Relaxed surfaces of NZnCa2As (P4/mmm)

Miller indices refer to the conventional cell with roughly a = 4.7 Å, c = 3.9 Å. A slab's termination, or an adsorbate's site, needn't be the most stable one. Unless it was free, the lattice is the bulk crystal's, which may come from another functional.

A (101) slab (10 As, 20 Ca, 10 N and 10 Zn atoms), relaxed in r2SCAN+rVV10 with the first 26 atoms held:
50
Lattice="6.2148 0 0 0 9.6968 0 0 0 30.1859" pbc="T T F"
N 2.432 0 12.06
Ca 2.432 2.424 12.06
As 5.54 2.424 12.06
N 2.432 4.848 12.06
Ca 2.432 7.273 12.06
As 5.54 7.273 12.06
Ca 0.541 0 13.576
Zn 3.649 0 13.576
Ca 0.541 4.848 13.576
Zn 3.649 4.848 13.576
N 4.865 0 15.093
As 1.757 2.424 15.093
Ca 4.865 2.424 15.093
N 4.865 4.848 15.093
As 1.757 7.273 15.093
Ca 4.865 7.273 15.093
Ca 2.973 0 16.61
Zn 6.081 0 16.61
Ca 2.973 4.848 16.61
Zn 6.081 4.848 16.61
N 1.082 0 18.126
Ca 1.082 2.424 18.126
As 4.19 2.424 18.126
N 1.082 4.848 18.126
Ca 1.082 7.273 18.126
As 4.19 7.273 18.126
Ca 1.935 0 7.739
Zn 4.2 4.848 7.911
As 2.91 2.698 8.533
As 2.91 6.998 8.533
Zn 1.584 4.848 8.621
N 5.9 4.848 8.795
Ca 6.004 2.483 9.03
Ca 6.004 7.214 9.03
N 0.147 0 9.083
Ca 4.395 0 10.575
Zn 1.144 0 10.669
Ca 4.354 4.848 10.742
Ca 5.375 0 19.443
Zn 2.371 4.848 19.517
Ca 5.335 4.848 19.611
N 3.367 4.848 21.103
Ca 3.726 2.365 21.156
Ca 3.726 7.331 21.156
N 3.83 0 21.391
Zn 1.931 0 21.565
As 0.605 2.15 21.653
As 0.605 7.547 21.653
Zn 5.529 0 22.275
Ca 1.58 4.848 22.446

A (101) slab (5 As, 10 Ca, 5 N and 5 Zn atoms), relaxed in r2SCAN+rVV10 with the first 10 atoms held:
25
Lattice="4.8484 0 0 0 6.2148 0 0 0 28.6693" pbc="T T F"
Ca 0 0.541 12.06
Zn 0 3.649 12.06
As 2.424 1.757 13.576
N 0 4.865 13.576
Ca 2.424 4.865 13.576
Ca 0 2.973 15.093
Zn 0 6.081 15.093
N 0 1.082 16.61
Ca 2.424 1.082 16.61
As 2.424 4.19 16.61
Ca 2.424 1.381 7.025
N 0 1.293 7.379
As 2.424 4.259 8.274
Zn 0 2.627 8.716
Ca 0 5.758 8.744
As 2.424 5.486 10.511
Ca 2.424 2.408 10.606
N 0 2.41 10.671
Zn 0 2.234 18.141
Ca 0 5.389 18.141
Ca 2.424 3.627 19.582
As 2.424 0.573 19.71
N 0 3.404 19.658
Ca 0 1.491 21.086
Zn 0 4.636 21.289

A (100) slab (3 As, 6 Ca, 3 N and 3 Zn atoms), relaxed in r2SCAN+rVV10 with the first 5 atoms held:
15
Lattice="3.888 0 0 0 4.8484 0 0 0 27.141" pbc="T T F"
Ca 0 0 12.358
As 1.944 2.424 12.358
N 0 0 14.783
Zn 1.944 0 14.783
Ca 0 2.424 14.783
Ca 0 0 7.426
As 1.944 2.424 7.657
Zn 1.944 0 9.741
N 0 0 9.896
Ca 0 2.424 9.984
Ca 0 0 17.204
As 1.944 2.424 17.239
Ca 0 2.424 19.5
N 0 0 19.713
Zn 1.944 0 19.787

A (211) slab (12 As, 24 Ca, 12 N and 12 Zn atoms), relaxed in r2SCAN+rVV10 with the first 24 atoms held:
60
Lattice="6.2148 0 0 2.7002 15.5316 0 0 0 26.3822" pbc="T T F"
Ca 3.241 5.924 11.297
Zn 6.349 5.924 11.297
Ca 4.591 13.689 11.297
Zn 7.699 13.689 11.297
Ca 1.35 3.225 12.244
As 4.457 3.225 12.244
N 5.133 7.108 12.244
Ca 2.7 10.991 12.244
As 5.808 10.991 12.244
N 6.483 14.874 12.244
Zn 2.566 0.527 13.191
Ca 5.674 0.527 13.191
Zn 3.916 8.293 13.191
Ca 7.024 8.293 13.191
N 1.35 1.712 14.138
As 2.025 5.595 14.138
Ca 5.133 5.595 14.138
N 2.7 9.478 14.138
As 3.375 13.361 14.138
Ca 6.483 13.361 14.138
Ca 3.241 2.897 15.085
Zn 6.349 2.897 15.085
Ca 4.591 10.662 15.085
Zn 7.699 10.662 15.085
Ca 2.408 1.006 7.609
Zn 4.483 8.529 7.824
As 4.703 6.26 8.247
Ca 1.54 6.51 8.513
As 6.031 13.962 8.463
Ca 2.764 14.055 8.539
N 3.614 2.469 8.616
N 4.967 10.144 8.566
Ca 5.507 3.559 9.295
Ca 6.851 11.248 9.282
Zn 2.418 3.569 9.412
Zn 3.755 11.226 9.401
As 0.717 0.857 10.24
N 1.305 4.843 10.216
N 2.665 12.507 10.267
Ca 3.88 0.885 10.37
As 2.086 8.567 10.464
Ca 5.205 8.668 10.476
Ca 1.278 0.152 15.907
As 4.397 0.253 15.918
Ca 2.602 7.935 16.012
As 5.766 7.963 16.143
N 6.518 11.844 16.116
N 5.177 3.977 16.166
Zn 4.065 5.251 16.97
Zn 5.428 13.126 16.981
Ca 0.976 5.261 17.087
Ca 2.331 13.104 17.1
N 2.868 6.351 17.766
Ca 6.419 10.296 17.843
N 4.216 14.208 17.816
Ca 4.943 2.31 17.869
As 3.151 10.39 17.919
As 1.78 2.56 18.135
Zn 2 0.291 18.558
Ca 4.074 7.814 18.773

A (001) slab (8 As, 16 Ca, 8 N and 8 Zn atoms), relaxed in r2SCAN+rVV10:
40
Lattice="4.8484 0 0 0 9.6968 0 0 0 30.572" pbc="T T F"
As 2.424 7.891 7.169
Zn 0 8.973 7.517
Ca 2.424 5.052 9.356
N 0 0.054 9.52
Ca 0 2.464 9.541
Ca 2.424 9.595 9.501
N 0 4.842 9.579
Ca 0 7.193 9.587
As 2.424 2.475 11.233
Zn 0 0.008 11.42
As 2.424 7.282 11.432
Zn 0 4.804 11.453
Ca 0 2.424 13.338
Ca 2.424 4.863 13.329
Ca 2.424 9.692 13.337
N 0 0.009 13.357
N 0 4.847 13.381
Ca 0 7.271 13.361
As 2.424 2.433 15.228
Zn 0 4.839 15.293
As 2.424 7.281 15.344
Zn 0 9.687 15.279
Ca 2.424 0.015 17.243
Ca 0 2.422 17.211
Ca 2.424 4.843 17.235
N 0 4.857 17.215
Ca 0 7.272 17.234
N 0 9.695 17.191
As 2.424 2.434 19.14
Zn 0 9.652 19.119
Zn 0 4.856 19.152
As 2.424 7.324 19.339
Ca 0 2.345 20.985
Ca 0 7.312 21.031
N 0 9.691 20.993
Ca 2.424 4.747 21.071
N 0 4.902 21.052
Ca 2.424 0.203 21.216
Zn 0 4.125 23.055
As 2.424 3.043 23.403
